Relaxed point defects in U2RhGa3 (Cm)

Each is one defect in a periodic cell, named by the atoms that it adds and removes. Nearby atoms may have rearranged, and its site needn't be the most stable one. Unless it was free, the lattice is the bulk crystal's, which may come from another functional.

One U vacancy (Ga24Rh8U15, net moment 41.7 μB), relaxed in r2SCAN:
47
Lattice="-0.9378 0 -10.1448 -4.7936 8.8833 5.0323 1.8756 17.7666 20.2895" pbc="T T T"
Ga -2.64 4.484 -6.457
Ga -1.567 2.205 -5.727
U -1.282 4.416 -3.689
Ga -3.418 6.705 -3.729
U -4.274 8.884 -1.575
Ga -2.173 6.686 -1.397
Ga -1.07 8.884 -0.702
Ga -1.06 4.486 -0.628
Rh -4.142 11.081 0.621
U -0.833 2.23 1.372
U -0.804 6.719 1.432
Ga -2.98 8.884 1.361
U -3.85 11.103 3.577
Ga -1.702 13.283 3.688
Ga -1.767 8.884 3.835
Ga -0.58 6.75 4.586
Ga -0.58 11.017 4.586
Rh -3.768 8.884 5.71
Rh -3.639 13.346 5.699
Ga -2.48 11.062 6.416
Ga -2.5 15.568 6.405
U -0.344 13.352 6.456
U -3.366 13.266 8.593
U -3.382 17.767 8.641
Ga -1.236 11.081 8.748
Ga -1.283 15.516 8.746
Ga -0.122 13.281 9.517
Ga -0.224 17.767 9.494
Rh -3.118 15.411 10.744
Rh -3.118 20.123 10.744
Ga -2.003 13.249 11.489
U 0.105 15.537 11.517
Ga -2.238 17.767 11.463
U 0.134 11.049 11.577
U -2.866 15.553 13.625
U -2.866 19.98 13.625
U -2.913 24.431 13.722
Ga -0.789 17.767 13.756
Ga 0.309 15.562 14.562
Rh -2.732 17.767 15.813
Rh -2.701 22.188 15.843
Ga -1.562 19.966 16.549
U 0.593 17.767 16.606
U -2.428 22.267 18.738
Ga -0.346 20.018 18.891
Rh -2.267 24.453 20.911
Ga -1.066 22.285 21.634

One Rh vacancy (Ga24Rh7U16, net moment 45 μB), relaxed in r2SCAN:
47
Lattice="-0.9378 0 -10.1448 -4.7936 8.8833 5.0323 1.8756 17.7666 20.2895" pbc="T T T"
Ga -2.747 4.449 -6.423
Ga -1.631 2.207 -5.64
U -1.39 4.415 -3.624
Ga -3.579 6.689 -3.628
Ga -2.297 6.655 -1.352
U -4.395 8.883 -1.448
Ga -1.153 4.431 -0.586
Ga -1.184 8.883 -0.601
Rh -4.198 11.093 0.674
U -0.893 6.656 1.414
Ga -3.07 8.883 1.392
U -0.979 2.297 1.506
Ga -1.6 8.883 3.523
U -3.93 15.535 3.599
U -3.845 11.023 3.652
Ga -1.809 13.318 3.722
Ga -0.74 6.688 4.518
Ga -0.74 11.078 4.518
Rh -3.724 13.328 5.773
U -0.421 8.883 6.506
Ga -2.641 11.077 6.516
U -0.452 13.351 6.521
Ga -2.588 15.56 6.478
U -3.439 13.379 8.691
U -3.353 17.767 8.67
Ga -1.359 11.112 8.793
Ga -1.294 15.574 8.827
Ga -0.215 13.336 9.558
Ga -0.096 17.767 9.676
Rh -3.283 15.544 10.829
Rh -3.283 19.989 10.829
Ga -2.08 17.767 11.543
U 0.045 11.111 11.558
Ga -2.162 13.288 11.567
U -0.042 15.47 11.651
U -2.993 19.999 13.743
U -2.907 24.511 13.796
Ga -0.89 17.767 13.887
Ga 0.244 15.56 14.65
Rh -2.815 17.767 15.882
Rh -2.786 22.205 15.918
Ga -1.651 19.973 16.622
U 0.513 17.767 16.713
U -2.501 22.154 18.836
Ga -0.356 19.959 18.972
Rh -2.323 24.44 20.964
Ga -1.225 22.245 21.711

One Ga vacancy (Ga23Rh8U16, net moment 44 μB), relaxed in r2SCAN:
47
Lattice="-0.9378 0 -10.1448 -4.7936 8.8833 5.0323 1.8756 17.7666 20.2895" pbc="T T T"
Ga -2.715 4.438 -6.457
Ga -1.618 2.205 -5.736
U -1.337 4.455 -3.676
Ga -3.498 6.673 -3.716
U -4.372 8.883 -1.538
Ga -2.195 6.682 -1.409
Ga -1.104 4.457 -0.638
Ga -1.114 8.883 -0.6
Rh -4.181 11.138 0.639
Ga -3.062 8.883 1.337
U -0.865 2.202 1.384
U -0.906 6.629 1.414
U -3.903 11.121 3.526
Ga -1.829 8.883 3.687
Ga -1.777 13.329 3.688
Ga -0.696 6.664 4.45
Ga -0.696 11.102 4.45
Rh -3.737 8.883 5.708
Rh -3.699 13.32 5.712
Rh -3.788 17.767 5.946
Ga -2.561 11.093 6.428
Ga -2.549 15.534 6.421
U -0.38 8.883 6.465
U -0.399 13.311 6.469
U -3.397 13.3 8.641
U -3.47 17.767 8.619
Ga -1.257 11.085 8.736
Ga -1.326 15.549 8.746
Ga -0.166 13.309 9.506
Ga -0.198 17.767 9.46
Rh -3.242 15.551 10.726
Rh -3.242 19.982 10.726
Ga -2.094 13.367 11.512
U 0.073 15.564 11.529
Ga -2.078 17.767 11.45
U 0.032 11.138 11.559
U -2.804 15.676 13.743
U -2.804 19.857 13.743
U -2.965 24.412 13.67
Ga 0.258 15.562 14.554
Rh -2.761 22.213 15.857
U 0.491 17.767 16.545
Ga -1.611 19.999 16.566
U -2.46 22.233 18.786
Ga -0.388 19.984 18.89
Rh -2.305 24.395 20.928
Ga -1.156 22.166 21.657
